Relaxed structures from a DFT study of the aqueous cleavage of the Hf-O bond of Hf(OH)3-OHf(OH)3 (a cluster model of HfO2) by water; 3 further explicit waters, hydrolysis

They can include metastable forms and fragments. Learned potentials proposed many of the starting structures.

The reactants' complex (14 H, 2 Hf and 11 O atoms, singlet), relaxed in B3LYP-D4 in a continuum of water:
27
pbc="F F F"
O -2.949 2.587 -0.663
Hf -1.39 1.729 0.302
O -2.277 1.506 2.106
O -0.382 3.414 0.77
O 0.381 0.534 0.708
Hf 1.521 -1.148 -0.146
O 3.275 -0.407 0.557
O 1.42 -0.099 -1.914
O 1.485 -2.05 2.01
O 2.331 -2.832 -0.94
O -2.205 -0.32 -0.231
O -0.377 -2.061 -0.128
O -0.499 1.608 -1.793
H -3.012 2.791 -1.605
H -2.886 0.782 2.306
H 0.516 3.468 1.123
H 3.726 -0.534 1.402
H 1.583 -0.538 -2.761
H 0.614 -2.262 2.384
H -1.108 1.514 -2.541
H -1.515 -1.09 -0.225
H 0.254 0.934 -1.926
H -2.691 -0.38 -1.068
H 1.985 -1.604 2.714
H 0.887 0.939 1.43
H -0.515 -2.931 -0.525
H 1.829 -3.551 -1.346

The products' complex (14 H, 2 Hf and 11 O atoms, singlet), relaxed in B3LYP-D4 in a continuum of water:
27
pbc="F F F"
O -0.832 2.061 -0.889
Hf -2.17 1.392 0.504
O -2.324 3.044 1.548
O -1.316 0.218 1.952
O -1.99 -0.537 -0.621
Hf 2.06 -1.236 -0.386
O 2.68 -1.896 -2.197
O 3.733 -0.158 0.008
O 1.239 -0.026 1.367
O 2.613 -2.816 0.763
O -4.125 1.307 -0.001
O 1.127 0.482 -1.57
O 0.073 -1.951 -0.398
H -0.555 2.989 -0.866
H -2.363 3.848 2.072
H -1.374 0.517 2.871
H 2.187 -2.531 -2.734
H 3.964 0.48 0.694
H 1.667 0.804 1.624
H -2.268 -0.557 -1.549
H 1.039 0.345 -2.525
H -0.141 -2.722 0.146
H -4.492 0.533 -0.452
H 0.262 0.053 1.603
H -1.131 -1.13 -0.539
H 0.37 1.093 -1.29
H 2.067 -3.607 0.866
